Relaxed structures from a DFT study of an O vacancy in amorphous In-Zn oxide (In:Zn = 2:1)

They can include metastable forms and reference structures, such as a clean host or a free molecule. Learned potentials proposed many of the starting structures, and made any amorphous part.

A periodic cell (In48O95Zn24, charge +2), relaxed in r2SCAN:
167
Lattice="13.0218 0 0 0 13.0218 0 0 0 13.0218" pbc="T T T"
O 8.564 2.462 0.011
O 2.716 0.995 0.309
O 3.537 4.755 0.256
In 12.983 7.632 0.398
Zn 3.571 8.993 0.41
O 2.096 7.713 0.507
O 2.668 10.759 0.491
O 10.924 7.985 0.589
O 5.054 2.044 0.721
In 5.416 5.973 0.822
Zn 9.978 6.295 0.806
Zn 7.16 8.763 0.85
Zn 12.941 4.648 0.852
O 0.418 12.718 0.906
In 6.873 2.893 1.083
O 10.974 4.426 1.111
O 7.33 6.856 1.147
O 6.477 12.287 1.062
In 3.185 2.901 1.227
O 5.274 9.427 1.241
O 0.994 3.12 1.292
In 8.466 11.716 1.296
O 10.145 0.024 1.4
O 11.554 10.355 1.446
In 2.51 12.386 1.757
O 0.305 6.292 2.045
O 8.483 9.711 1.967
In 12.094 12.073 2.372
In 2.335 6.924 2.453
In 10.492 8.842 2.529
O 6.277 4.492 2.573
O 4.407 6.657 2.594
O 7.334 1.67 2.807
O 9.963 6.64 2.761
O 3.811 0.094 3.143
Zn 9.377 0.815 3.098
O 3.053 3.776 3.105
In 7.862 6.377 3.124
O 2.709 8.899 3.111
In 5.918 12.774 3.081
In 10.461 4.327 3.15
In 4.831 8.866 3.249
O 1.094 11.726 3.306
O 8.111 12.22 3.59
O 12.43 8.663 3.696
In 4.596 4.871 3.845
O 5.713 10.704 3.809
O 0.926 1.453 3.892
In 1.149 3.511 3.856
O 6.837 8.025 3.894
O 11.02 12.744 3.942
O 10.389 2.355 3.958
In 12.735 6.631 4.048
O 12.292 4.568 4.145
O 8.611 4.665 4.057
In 7.82 10.073 4.065
In 7.199 3.168 4.247
In 1.222 9.893 4.183
Zn 12.131 1.32 4.293
O 1.81 6.282 4.403
O 9.794 9.443 4.404
Zn 2.338 0.116 4.548
O 5.38 3.41 5.327
O 5.889 12.939 5.33
O 4.815 6.162 5.442
O 4.446 8.831 5.476
Zn 7.835 12.996 5.539
In 11.423 8.983 5.644
O 8.011 1.985 5.762
In 4.942 10.957 5.85
Zn 11.078 12.132 5.796
O 1.16 3.843 5.908
O 11.588 6.798 5.907
In 2.896 7.375 5.873
O 1.268 8.719 5.918
O 12.462 10.767 5.852
O 2.79 11.421 5.861
Zn 5.009 1.534 6.023
In 6.292 7.832 5.967
O 3.103 1.165 6.062
In 10.041 2.393 6.145
O 7.083 9.953 6.122
O 11.661 1.073 6.208
In 12.551 4.925 6.588
O 7.892 6.658 6.566
O 9.286 12.282 6.662
Zn 2.22 2.636 6.869
Zn 9.786 6.784 6.917
O 10.643 4.201 6.993
In 4.864 4.866 7.069
In 1.149 10.389 7.216
O 10.086 8.812 7.257
Zn 2.884 12.77 7.377
Zn 12.968 0.96 7.542
Zn 7.352 2.622 7.626
O 3.101 6.168 7.603
In 8.562 10.437 7.562
O 5.815 1.483 7.848
O 1.022 12.388 7.947
O 3.669 3.436 8.016
O 5.542 7.479 8.007
O 9.186 2.137 8.143
O 5.03 11.032 8.053
O 6.537 4.365 8.222
O 0.371 5.306 8.386
O 1.145 2.192 8.488
In 7.304 6.412 8.601
O 2.446 9.356 8.618
Zn 5.89 9.392 8.655
O 12.698 10.155 8.842
In 9.615 0.113 8.875
O 9.442 6.191 8.892
In 9.749 4.079 8.951
O 7.729 9.158 9.032
O 11.714 0.71 9.13
In 2.232 4.59 9.06
In 10.907 9.094 9.146
O 7.67 11.997 9.137
In 3.629 7.478 9.177
O 10 11.022 9.181
In 5.801 12.812 9.156
O 3.594 12.987 9.172
Zn 5.006 2.588 9.282
In 12.942 12.106 9.807
Zn 2.396 1.372 9.865
O 12.114 7.602 9.918
In 3.537 10.874 9.871
In 0.825 8.903 10.112
In 12.673 2.416 10.168
O 4.645 9.044 10.199
O 3.809 5.414 10.316
In 12.728 5.679 10.34
O 11.301 4.034 10.356
O 1.867 7.15 10.359
O 6.138 1.368 10.63
O 8.496 3.671 10.555
O 1.07 3.945 10.699
O 7.221 6.775 10.666
In 8.3 10.488 10.651
O 1.602 10.955 10.678
O 9.343 0.773 10.811
O 3.748 2.441 10.844
Zn 9.298 7.058 10.771
O 0.888 0.812 10.966
O 9.803 8.894 10.972
Zn 7.871 1.914 11.181
Zn 5.94 8.093 11.36
O 4.82 11.892 11.39
Zn 7.606 5.08 11.545
Zn 4.527 4.084 11.581
O 11.947 11.719 11.681
In 4.593 0.859 12.08
O 9.467 5.667 12.132
In 2.609 6.208 12.051
O 12.989 9.244 12.118
O 6.94 9.643 12.089
O 11.698 2.007 12.247
In 10.165 3.601 12.241
In 10.519 0.171 12.334
O 0.274 5.867 12.375
O 9.278 11.307 12.402
O 4.529 7.333 12.492
In 10.911 9.882 12.475
O 6.186 4.404 12.606
In 0.832 11.093 12.601
Zn 5.639 10.946 12.909
In 0.647 1.541 12.955

A periodic cell (In48O95Zn24, charge +2), relaxed in HSE06:
167
Lattice="13.0218 0 0 0 13.0218 0 0 0 13.0218" pbc="T T T"
O 8.529 2.504 0.016
O 2.697 0.999 0.322
O 3.518 4.771 0.253
In 13.006 7.627 0.38
O 2.105 7.716 0.517
Zn 3.559 9.015 0.454
O 2.645 10.774 0.508
O 10.959 7.982 0.591
O 5.021 2.071 0.676
Zn 12.951 4.66 0.841
In 5.41 5.974 0.826
Zn 10.021 6.288 0.792
Zn 7.146 8.771 0.865
O 0.405 12.71 0.906
In 6.836 2.891 1.084
O 10.976 4.42 1.103
O 6.509 12.264 1.092
In 3.159 2.919 1.209
O 7.305 6.861 1.16
O 0.988 3.114 1.256
O 5.268 9.436 1.263
In 8.486 11.694 1.294
O 10.13 0.014 1.385
O 11.512 10.352 1.456
In 2.498 12.395 1.762
O 0.323 6.307 2.034
O 8.482 9.709 1.984
In 12.108 12.041 2.371
In 2.341 6.925 2.456
In 10.49 8.827 2.528
O 6.247 4.47 2.563
O 4.399 6.643 2.594
O 9.96 6.65 2.748
O 7.288 1.666 2.803
O 3.823 0.054 3.135
Zn 9.398 0.793 3.096
O 3.032 3.784 3.096
In 10.465 4.298 3.132
In 7.876 6.39 3.107
O 2.73 8.891 3.11
In 5.934 12.753 3.091
In 4.847 8.863 3.261
O 1.086 11.689 3.291
O 8.125 12.217 3.61
O 12.434 8.644 3.707
In 4.592 4.859 3.833
O 5.734 10.692 3.831
O 0.934 1.455 3.901
In 1.149 3.501 3.871
O 6.846 8.013 3.903
O 11.049 12.732 3.926
O 10.387 2.347 3.966
O 8.602 4.65 3.982
In 12.737 6.613 4.034
O 12.299 4.562 4.085
In 7.831 10.07 4.077
In 7.197 3.162 4.228
In 1.227 9.865 4.164
Zn 12.138 1.307 4.31
O 1.803 6.31 4.402
O 9.8 9.427 4.398
Zn 2.38 0.124 4.557
O 5.386 3.409 5.31
O 5.885 12.935 5.328
O 4.804 6.146 5.432
O 4.463 8.824 5.473
Zn 7.832 13.001 5.542
In 11.417 8.967 5.635
O 8.021 2.002 5.753
Zn 11.065 12.117 5.787
O 1.12 3.851 5.908
O 11.599 6.782 5.896
In 2.909 7.38 5.858
O 1.314 8.749 5.913
O 12.443 10.739 5.876
In 4.951 10.955 5.854
O 2.821 11.44 5.872
Zn 5.004 1.533 6.013
In 6.298 7.83 5.968
O 3.095 1.19 6.082
O 7.105 9.941 6.13
O 11.643 1.052 6.213
In 10.044 2.38 6.155
In 12.55 4.946 6.619
O 7.887 6.663 6.572
O 9.276 12.27 6.674
Zn 2.191 2.656 6.887
Zn 9.775 6.809 6.942
O 10.678 4.158 7.016
In 4.852 4.865 7.052
In 1.145 10.392 7.215
O 10.112 8.81 7.271
Zn 2.88 12.777 7.384
Zn 12.939 0.931 7.557
Zn 7.345 2.627 7.613
O 3.119 6.205 7.598
In 8.573 10.436 7.573
O 5.808 1.486 7.846
O 3.643 3.473 8.017
O 5.556 7.497 8.004
O 5.047 11.053 8.048
O 1.017 12.373 7.951
O 9.178 2.13 8.145
O 6.523 4.378 8.185
O 0.396 5.354 8.388
O 1.114 2.17 8.482
In 7.289 6.388 8.591
O 2.447 9.389 8.623
Zn 5.904 9.407 8.652
In 9.604 0.108 8.898
O 9.426 6.161 8.881
O 12.707 10.159 8.86
In 9.753 4.062 8.958
O 7.742 9.183 9.043
In 2.243 4.642 9.078
In 5.81 12.819 9.149
O 11.704 0.694 9.153
In 3.63 7.521 9.153
In 10.925 9.104 9.155
O 9.998 11.02 9.182
O 7.671 12.003 9.162
O 3.599 12.989 9.181
Zn 4.967 2.565 9.264
In 12.947 12.103 9.815
Zn 2.374 1.378 9.859
O 12.133 7.604 9.916
In 3.542 10.888 9.879
In 0.83 8.913 10.118
In 12.668 2.411 10.17
O 4.65 9.061 10.185
O 3.805 5.432 10.323
In 12.723 5.674 10.338
O 11.301 4.027 10.355
O 1.909 7.201 10.368
O 6.122 1.355 10.628
O 8.499 3.665 10.551
O 7.22 6.765 10.644
O 1.052 3.946 10.66
In 8.317 10.481 10.657
O 1.609 10.964 10.682
O 9.332 0.756 10.832
O 3.738 2.444 10.832
Zn 9.281 7.055 10.759
O 0.874 0.819 10.974
O 9.825 8.888 10.969
Zn 7.861 1.911 11.188
Zn 5.942 8.097 11.352
O 4.79 11.902 11.419
Zn 4.506 4.09 11.594
Zn 7.607 5.075 11.553
O 11.953 11.714 11.685
In 2.65 6.256 12.047
In 4.564 0.868 12.061
O 9.469 5.661 12.128
O 13.001 9.254 12.129
O 6.946 9.645 12.091
O 11.682 1.998 12.248
In 10.149 3.593 12.24
In 10.525 0.153 12.33
O 0.292 5.877 12.356
O 9.295 11.282 12.404
O 4.546 7.342 12.506
In 10.925 9.871 12.478
O 6.173 4.419 12.609
In 0.839 11.102 12.593
Zn 5.66 10.96 12.912
In 0.629 1.527 12.96

A periodic cell (In48O95Zn24, charge +2), relaxed in r2SCAN:
167
Lattice="13.0218 0 0 0 13.0218 0 0 0 13.0218" pbc="T T T"
O 6.666 7.149 0.087
O 3.637 4.834 0.156
O 2.697 1.054 0.306
O 2.297 7.486 0.34
In 0.105 7.69 0.367
O 2.574 10.941 0.548
O 11.032 8.005 0.592
O 5.072 2 0.662
Zn 12.861 4.683 0.839
Zn 3.183 9.175 0.818
In 5.517 5.722 0.926
Zn 10.183 6.274 0.857
Zn 7.114 8.807 0.915
O 0.39 12.825 0.942
In 6.944 2.718 1.014
O 6.408 12.299 1.009
In 3.243 2.957 1.126
O 1.072 3.261 1.081
O 10.939 4.372 1.118
O 5.107 9.358 1.157
In 8.418 11.69 1.274
O 10.184 0.037 1.414
O 11.589 10.401 1.507
In 2.462 12.562 1.82
O 0.347 6.298 1.958
O 8.492 9.638 1.983
O 6.211 4.294 2.416
In 2.428 6.688 2.356
In 12.067 12.177 2.377
In 10.53 8.857 2.485
O 4.51 6.635 2.573
O 7.388 1.656 2.804
O 10.259 6.551 2.848
O 2.67 8.837 2.823
O 3.025 4.08 2.905
Zn 9.37 0.764 3.143
In 5.955 12.737 3.081
O 3.846 0.118 3.199
In 10.462 4.264 3.172
In 4.871 8.807 3.205
O 8.112 12.17 3.316
O 1.122 11.73 3.364
O 12.403 8.658 3.656
O 0.991 1.509 3.766
In 4.717 4.84 3.822
O 5.736 10.655 3.794
In 1.304 3.543 3.928
In 12.673 6.59 3.945
O 6.888 7.997 3.89
O 10.314 2.349 3.977
In 1.198 9.79 4.035
O 11.175 12.901 4.028
O 12.376 4.495 4.095
O 8.638 4.733 4.1
In 7.307 3.159 4.221
In 7.871 10.169 4.205
O 1.757 6.386 4.314
In 8.623 6.827 4.256
Zn 12.192 1.503 4.379
O 9.62 8.803 4.405
Zn 2.317 0.083 4.569
O 5.429 3.391 5.247
O 4.294 8.789 5.339
O 5.874 12.885 5.335
O 4.765 6.128 5.443
In 11.408 8.862 5.661
O 8.994 11.365 5.694
Zn 10.891 11.904 5.67
O 8.033 1.938 5.777
O 11.631 6.735 5.824
O 12.379 10.665 5.811
In 4.904 10.909 5.835
Zn 4.972 1.52 5.894
O 1.536 4.12 5.899
In 2.794 7.32 5.871
In 6.141 7.811 5.913
O 1.291 8.791 5.875
O 3.058 1.21 6.019
O 2.818 11.462 5.97
Zn 7.76 12.963 5.963
In 10.081 2.372 6.216
O 12.262 2.402 6.17
O 6.814 9.814 6.233
O 8.048 6.78 6.354
In 12.531 4.576 6.462
O 10.641 0.37 6.862
Zn 2.13 2.612 6.876
O 10.437 4.432 6.949
In 4.854 4.828 7.045
Zn 10.021 6.572 7.02
In 1.121 10.473 7.153
O 10.074 8.757 7.294
Zn 12.58 0.949 7.408
Zn 2.81 12.87 7.4
In 8.488 10.4 7.484
Zn 7.338 2.682 7.559
O 3.101 6.217 7.642
O 5.748 1.61 7.729
O 0.879 12.559 7.806
O 7.777 12.497 7.949
O 3.681 3.459 8.014
O 6.654 4.486 8.025
O 5.61 7.476 7.973
O 9.127 2.297 8.224
O 5.036 11.028 8.168
O 0.225 5.2 8.292
In 7.392 6.422 8.453
O 1.234 2.382 8.602
O 2.479 9.416 8.645
Zn 5.835 9.33 8.699
In 9.699 0.242 8.774
O 12.715 10.306 8.839
In 2.159 4.614 8.892
O 9.487 6.253 8.925
In 5.927 12.844 8.861
In 9.752 4.139 8.978
O 3.627 0.053 9.131
In 10.914 9.263 9.11
O 9.84 11.114 9.137
Zn 4.865 2.429 9.241
O 7.647 9.48 9.164
O 11.748 0.905 9.264
In 3.624 7.443 9.275
O 12.142 7.767 9.82
In 12.985 12.262 9.773
Zn 2.429 1.419 9.881
In 3.595 10.908 9.885
In 0.867 9.009 10.093
In 12.757 2.566 10.166
In 12.65 5.835 10.195
O 3.812 5.48 10.33
O 1.769 7.149 10.335
O 11.335 4.127 10.362
O 4.684 8.9 10.353
O 6.165 1.192 10.495
O 7.315 6.819 10.488
O 8.534 3.715 10.633
O 1.625 11.092 10.628
O 1.187 4.211 10.736
O 9.072 0.404 10.752
Zn 9.336 7.131 10.79
In 8.431 10.567 10.772
O 3.811 2.456 10.895
O 0.925 0.92 10.992
Zn 7.881 1.905 11.042
O 9.89 8.961 10.985
Zn 6.209 8.156 11.399
Zn 4.645 4.135 11.47
O 4.694 11.832 11.46
Zn 7.608 5.23 11.571
O 11.948 11.807 11.645
In 2.239 5.793 11.891
In 4.63 0.797 12.048
O 6.995 9.82 12.132
O 11.647 2.049 12.191
In 10.13 3.648 12.229
O 9.46 5.756 12.209
O 0.095 9.34 12.158
In 10.425 0.256 12.324
O 0.026 5.923 12.316
O 6.277 4.277 12.532
In 11.027 9.923 12.508
In 0.84 11.296 12.537
O 9.393 11.296 12.497
O 8.637 2.273 12.935
Zn 5.526 10.91 12.949
In 0.605 1.609 12.961

A periodic cell (In48O95Zn24, charge +2), relaxed in HSE06:
167
Lattice="13.0218 0 0 0 13.0218 0 0 0 13.0218" pbc="T T T"
O 6.63 7.152 0.095
O 3.612 4.838 0.157
O 2.679 1.06 0.327
O 2.286 7.502 0.346
In 0.103 7.684 0.355
O 5.053 2.016 0.624
O 11.043 8 0.595
O 2.532 10.941 0.567
Zn 10.177 6.27 0.847
Zn 3.185 9.194 0.831
Zn 12.861 4.696 0.854
In 5.497 5.721 0.922
Zn 7.099 8.812 0.912
O 0.369 12.819 0.936
In 6.909 2.732 1.025
O 6.441 12.278 1.031
In 3.226 2.958 1.123
O 1.065 3.262 1.068
O 10.937 4.375 1.126
O 5.103 9.372 1.18
In 8.441 11.675 1.279
O 10.179 0.027 1.392
O 11.544 10.395 1.52
In 2.443 12.56 1.821
O 0.352 6.322 1.968
O 8.492 9.633 1.983
O 6.192 4.307 2.404
In 2.421 6.742 2.36
In 12.064 12.157 2.372
In 10.522 8.832 2.486
O 4.487 6.624 2.568
O 7.364 1.667 2.804
O 10.208 6.559 2.833
O 2.679 8.855 2.841
O 3.041 4.004 2.933
Zn 9.375 0.774 3.121
In 5.968 12.712 3.083
O 3.853 0.068 3.181
In 10.466 4.273 3.177
In 4.88 8.809 3.213
O 8.123 12.168 3.315
O 1.105 11.711 3.352
O 12.399 8.646 3.667
O 0.994 1.505 3.773
In 4.707 4.832 3.814
O 5.758 10.644 3.808
In 1.302 3.526 3.93
O 6.882 7.991 3.898
O 10.318 2.359 3.974
In 12.709 6.592 3.97
In 1.185 9.787 4.035
O 11.183 12.895 4.011
O 12.384 4.507 4.081
O 8.632 4.727 4.077
In 7.315 3.156 4.22
In 8.602 6.82 4.242
In 7.88 10.173 4.209
O 1.781 6.407 4.314
Zn 12.19 1.497 4.377
O 9.609 8.799 4.397
Zn 2.354 0.087 4.568
O 5.447 3.396 5.233
O 4.316 8.783 5.335
O 5.877 12.88 5.329
O 4.77 6.119 5.433
In 11.374 8.857 5.653
O 8.991 11.35 5.702
Zn 10.89 11.907 5.663
O 8.049 1.945 5.772
O 11.635 6.742 5.817
O 12.363 10.637 5.832
In 4.917 10.907 5.832
Zn 4.981 1.525 5.886
O 1.513 4.114 5.886
In 2.816 7.337 5.865
In 6.154 7.814 5.915
O 1.334 8.817 5.869
O 3.067 1.218 6.03
O 2.847 11.463 5.981
Zn 7.761 12.963 5.968
In 10.089 2.362 6.218
O 12.257 2.393 6.169
O 6.81 9.816 6.247
O 8.056 6.774 6.338
In 12.535 4.556 6.474
O 10.639 0.366 6.87
Zn 2.138 2.626 6.878
O 10.461 4.415 6.956
In 4.86 4.843 7.035
Zn 10.023 6.558 7.014
In 1.118 10.471 7.156
O 10.077 8.763 7.307
Zn 12.578 0.946 7.421
Zn 2.812 12.867 7.401
In 8.49 10.405 7.494
Zn 7.348 2.691 7.551
O 3.112 6.25 7.638
O 5.758 1.61 7.728
O 0.881 12.543 7.809
O 3.677 3.493 8.003
O 6.648 4.496 8.006
O 5.632 7.473 7.96
O 7.788 12.504 7.955
O 9.14 2.299 8.216
O 5.042 11.047 8.194
O 0.245 5.218 8.281
In 7.394 6.413 8.446
O 1.225 2.388 8.602
Zn 5.835 9.332 8.696
O 2.471 9.44 8.661
In 9.707 0.241 8.781
In 2.167 4.637 8.892
O 9.475 6.226 8.91
O 12.718 10.309 8.852
In 5.941 12.851 8.851
In 9.768 4.125 8.984
O 3.628 0.068 9.136
In 10.926 9.266 9.107
O 9.834 11.108 9.149
Zn 4.841 2.409 9.214
O 7.646 9.493 9.161
O 11.764 0.896 9.271
In 3.61 7.457 9.279
O 12.153 7.762 9.809
In 12.994 12.261 9.775
Zn 2.411 1.424 9.883
In 3.594 10.924 9.89
In 0.862 9.019 10.098
In 12.76 2.567 10.172
In 12.663 5.834 10.187
O 3.791 5.494 10.328
O 4.684 8.894 10.336
O 11.351 4.125 10.356
O 1.78 7.181 10.353
O 6.171 1.153 10.499
O 7.321 6.806 10.477
O 8.55 3.704 10.628
O 1.622 11.101 10.634
O 1.188 4.232 10.718
O 9.123 0.446 10.758
Zn 9.336 7.11 10.777
In 8.446 10.517 10.778
O 3.821 2.454 10.874
O 0.913 0.939 11.005
O 9.914 8.942 10.98
Zn 7.881 1.897 11.063
Zn 6.207 8.139 11.395
Zn 4.618 4.142 11.475
O 4.641 11.839 11.498
Zn 7.61 5.21 11.564
O 11.954 11.799 11.644
In 2.235 5.808 11.888
In 4.617 0.806 12.027
O 6.99 9.813 12.122
O 11.639 2.049 12.203
In 10.12 3.636 12.238
O 9.461 5.738 12.202
O 0.085 9.343 12.164
In 10.452 0.233 12.314
O 0.042 5.925 12.312
O 6.254 4.296 12.526
In 11.026 9.914 12.517
In 0.834 11.294 12.533
O 9.394 11.28 12.486
Zn 5.546 10.924 12.949
In 0.593 1.606 12.975
O 8.597 2.325 12.955

A periodic cell (In48O95Zn24, charge +2), relaxed in r2SCAN:
167
Lattice="13.0218 0 0 0 13.0218 0 0 0 13.0218" pbc="T T T"
O 8.594 2.438 0.033
O 3.545 4.762 0.24
O 2.733 0.985 0.28
In 12.996 7.623 0.388
Zn 3.59 9.009 0.377
O 2.696 10.779 0.428
O 2.104 7.728 0.465
O 10.958 8.023 0.628
O 5.086 2.014 0.709
In 5.417 5.984 0.807
Zn 9.991 6.339 0.834
Zn 12.972 4.651 0.855
Zn 7.189 8.779 0.874
O 0.436 12.732 0.89
In 6.887 2.894 1.079
O 10.995 4.46 1.128
O 7.329 6.867 1.136
O 6.534 12.268 1.08
In 3.222 2.891 1.182
O 5.293 9.437 1.235
O 1.022 3.112 1.29
In 8.526 11.71 1.343
O 10.188 0.053 1.442
O 11.536 10.43 1.51
In 2.529 12.37 1.739
O 0.351 6.274 2.044
O 8.53 9.695 2.028
In 2.371 6.974 2.409
In 12.139 12.165 2.409
O 6.281 4.504 2.582
O 4.439 6.678 2.587
In 10.553 8.876 2.595
O 7.32 1.674 2.814
O 9.937 6.706 2.789
O 3.827 0.058 3.135
Zn 9.373 0.871 3.1
O 3.125 3.697 3.081
In 7.843 6.368 3.11
O 2.721 8.948 3.073
In 5.938 12.782 3.078
In 10.477 4.35 3.155
In 4.845 8.889 3.247
O 1.117 11.702 3.285
O 8.171 12.235 3.601
O 12.444 8.554 3.691
In 1.219 3.414 3.807
O 5.752 10.714 3.817
O 0.908 1.377 3.879
In 4.568 4.891 3.852
O 6.881 8.046 3.898
O 10.328 2.385 3.964
O 11.112 12.852 4.044
O 12.34 4.472 4.134
O 8.619 4.674 4.061
In 12.865 6.528 4.096
In 7.848 10.084 4.091
In 7.179 3.188 4.238
In 1.171 9.856 4.158
O 1.946 6.288 4.347
Zn 2.346 0.075 4.54
Zn 12.129 1.42 4.466
O 9.961 9.775 4.498
O 5.375 3.42 5.335
O 5.905 12.939 5.328
Zn 10.747 11.549 5.387
O 4.858 6.166 5.452
O 4.472 8.833 5.465
Zn 7.842 13.01 5.558
In 11.541 8.79 5.718
O 7.976 2.001 5.771
O 1.381 3.941 5.82
O 12.488 10.647 5.755
O 11.672 6.675 5.871
In 2.932 7.365 5.88
O 1.284 8.676 5.907
In 4.951 10.959 5.852
O 2.801 11.41 5.881
O 3.123 1.145 6.042
Zn 5.024 1.536 6.022
In 6.32 7.822 5.963
In 9.957 2.563 6.127
O 7.116 9.938 6.128
O 12.004 2.166 6.288
In 12.524 4.537 6.535
O 7.93 6.671 6.58
O 9.314 12.231 6.603
Zn 2.271 2.641 6.836
Zn 9.851 6.533 6.89
O 10.414 4.459 6.968
In 4.906 4.87 7.082
In 1.155 10.386 7.178
O 10.115 8.721 7.251
Zn 2.856 12.782 7.375
Zn 12.947 1.009 7.465
O 3.116 6.159 7.61
In 8.606 10.383 7.559
Zn 7.35 2.64 7.653
O 5.832 1.471 7.849
O 0.951 12.423 7.849
O 3.714 3.433 8.016
O 5.556 7.492 8.005
O 9.21 2.153 8.131
O 5.059 11.029 8.05
O 6.59 4.397 8.23
O 0.296 5.135 8.327
O 1.208 2.205 8.476
In 7.346 6.483 8.616
O 2.458 9.365 8.598
Zn 5.91 9.394 8.66
In 9.624 0.102 8.849
O 12.702 10.139 8.803
O 11.715 0.719 9.035
In 9.714 4.107 8.993
In 2.221 4.567 9.012
O 9.449 6.219 8.981
In 10.913 9.047 9.14
O 7.749 9.142 9.05
O 7.7 11.99 9.121
In 3.647 7.468 9.18
O 10.024 10.999 9.163
In 5.821 12.798 9.153
O 3.59 12.974 9.159
Zn 5.008 2.565 9.284
In 12.916 12.106 9.746
Zn 2.407 1.372 9.858
O 12.152 7.591 9.912
In 3.547 10.87 9.855
In 12.69 2.427 10.124
In 0.837 8.913 10.098
O 4.653 9.046 10.199
O 3.8 5.405 10.301
In 12.739 5.661 10.296
O 1.863 7.144 10.325
O 11.301 4.022 10.354
O 6.163 1.357 10.623
O 8.502 3.66 10.604
O 1.594 10.98 10.627
O 1.087 3.951 10.694
O 7.218 6.788 10.696
In 8.341 10.494 10.658
O 9.373 0.753 10.797
Zn 9.296 7.08 10.827
O 0.872 0.815 10.931
O 3.764 2.43 10.85
O 9.843 8.909 10.998
Zn 7.899 1.888 11.195
Zn 5.949 8.114 11.377
O 4.859 11.884 11.367
Zn 4.539 4.093 11.559
Zn 7.61 5.092 11.557
O 11.954 11.738 11.655
In 2.596 6.194 12.024
In 4.614 0.845 12.064
O 13.007 9.263 12.125
O 6.981 9.649 12.1
O 11.71 2.018 12.247
O 9.468 5.675 12.176
In 10.18 3.614 12.264
In 10.536 0.188 12.352
O 0.273 5.863 12.356
O 9.304 11.321 12.433
O 4.525 7.339 12.479
In 10.943 9.907 12.513
O 6.19 4.399 12.611
In 0.849 11.129 12.558
In 0.666 1.55 12.928
Zn 5.684 10.959 12.906

A periodic cell (In48O95Zn24, charge +2), relaxed in HSE06:
167
Lattice="13.0218 0 0 0 13.0218 0 0 0 13.0218" pbc="T T T"
O 8.558 2.488 0.038
O 3.527 4.777 0.237
O 2.717 0.994 0.297
In -0.001 7.624 0.371
Zn 3.578 9.03 0.425
O 2.114 7.729 0.483
O 2.67 10.791 0.454
O 10.995 8.021 0.625
O 5.053 2.046 0.673
Zn 12.984 4.663 0.837
In 5.409 5.988 0.81
Zn 10.04 6.334 0.821
Zn 7.173 8.786 0.886
O 0.422 12.724 0.889
In 6.852 2.899 1.083
O 10.997 4.457 1.119
O 7.303 6.871 1.149
O 6.561 12.246 1.11
In 3.194 2.912 1.174
O 1.014 3.11 1.257
O 5.285 9.443 1.261
In 8.542 11.688 1.338
O 10.17 0.041 1.42
O 11.498 10.425 1.508
In 2.514 12.382 1.746
O 0.362 6.287 2.03
O 8.527 9.693 2.042
In 2.373 6.966 2.421
In 12.145 12.129 2.399
O 6.261 4.481 2.575
O 4.429 6.66 2.589
In 10.551 8.868 2.59
O 7.295 1.671 2.808
O 9.94 6.731 2.775
O 3.84 0.024 3.126
Zn 9.377 0.857 3.083
O 3.095 3.723 3.073
In 10.486 4.302 3.133
In 7.867 6.387 3.093
O 2.736 8.931 3.086
In 5.951 12.754 3.09
In 4.855 8.883 3.262
O 1.106 11.669 3.269
O 8.177 12.227 3.613
O 12.444 8.552 3.696
In 1.213 3.411 3.834
In 4.579 4.873 3.837
O 5.765 10.698 3.842
O 0.927 1.383 3.876
O 6.887 8.032 3.909
O 10.326 2.367 3.96
O 8.621 4.663 3.979
O 11.13 12.823 4.016
O 12.339 4.476 4.096
In 12.845 6.526 4.064
In 7.854 10.077 4.102
In 7.19 3.183 4.221
In 1.179 9.838 4.151
O 1.913 6.313 4.353
Zn 2.388 0.086 4.547
Zn 12.143 1.382 4.465
O 9.961 9.752 4.494
O 5.39 3.416 5.314
O 5.906 12.934 5.325
O 4.841 6.148 5.44
Zn 10.743 11.54 5.377
O 4.487 8.821 5.467
Zn 7.847 13.013 5.554
In 11.533 8.784 5.709
O 7.998 2.019 5.762
O 1.327 3.939 5.832
O 12.477 10.625 5.775
O 11.684 6.672 5.86
In 2.936 7.369 5.862
O 1.322 8.707 5.906
In 4.958 10.952 5.859
O 2.829 11.426 5.889
Zn 5.02 1.533 6.012
In 6.325 7.814 5.967
O 3.116 1.171 6.061
In 9.978 2.55 6.134
O 7.138 9.918 6.135
O 11.982 2.09 6.277
In 12.524 4.612 6.552
O 7.917 6.658 6.589
O 9.31 12.212 6.604
Zn 2.235 2.652 6.863
Zn 9.84 6.554 6.925
O 10.445 4.436 6.976
In 4.884 4.863 7.06
In 1.153 10.389 7.181
O 10.139 8.711 7.265
Zn 2.853 12.787 7.38
Zn 12.921 0.985 7.492
Zn 7.349 2.639 7.635
O 3.128 6.195 7.604
In 8.617 10.384 7.567
O 5.827 1.476 7.847
O 0.952 12.404 7.861
O 3.683 3.465 8.016
O 5.569 7.505 8.005
O 5.078 11.05 8.046
O 9.21 2.15 8.131
O 6.558 4.394 8.202
O 0.321 5.179 8.33
O 1.179 2.18 8.483
In 7.319 6.433 8.608
O 2.46 9.398 8.605
Zn 5.924 9.406 8.657
O 12.711 10.145 8.823
In 9.619 0.098 8.879
In 9.725 4.088 8.997
In 2.232 4.618 9.031
O 9.424 6.184 8.968
O 11.708 0.701 9.071
In 10.932 9.059 9.146
O 7.76 9.176 9.061
O 7.705 12.006 9.144
In 5.832 12.808 9.146
In 3.647 7.51 9.156
O 10.021 10.998 9.161
O 3.599 12.974 9.168
Zn 4.981 2.555 9.265
In 12.929 12.103 9.757
Zn 2.393 1.374 9.859
O 12.171 7.593 9.903
In 3.554 10.884 9.864
In 12.694 2.424 10.134
In 0.843 8.924 10.102
O 4.658 9.062 10.184
O 3.795 5.426 10.306
In 12.736 5.66 10.296
O 1.904 7.194 10.336
O 11.306 4.015 10.351
O 6.151 1.345 10.623
O 8.505 3.658 10.595
O 1.604 10.988 10.637
O 1.072 3.957 10.662
O 7.215 6.777 10.672
In 8.355 10.488 10.662
O 9.363 0.743 10.82
O 3.76 2.435 10.837
Zn 9.277 7.076 10.807
O 0.863 0.824 10.948
O 9.861 8.9 10.989
Zn 7.889 1.889 11.204
Zn 5.951 8.118 11.365
O 4.827 11.896 11.401
Zn 4.517 4.101 11.573
Zn 7.614 5.088 11.57
O 11.962 11.732 11.658
In 2.637 6.245 12.022
In 4.59 0.858 12.051
O 13.019 9.272 12.13
O 6.983 9.651 12.103
O 9.473 5.672 12.17
In 10.545 0.168 12.345
O 11.694 2.012 12.253
In 10.166 3.607 12.26
O 0.293 5.878 12.338
O 9.319 11.295 12.43
O 4.54 7.351 12.492
In 10.955 9.894 12.507
O 6.176 4.418 12.614
In 0.855 11.134 12.554
In 0.648 1.539 12.938
Zn 5.7 10.971 12.911
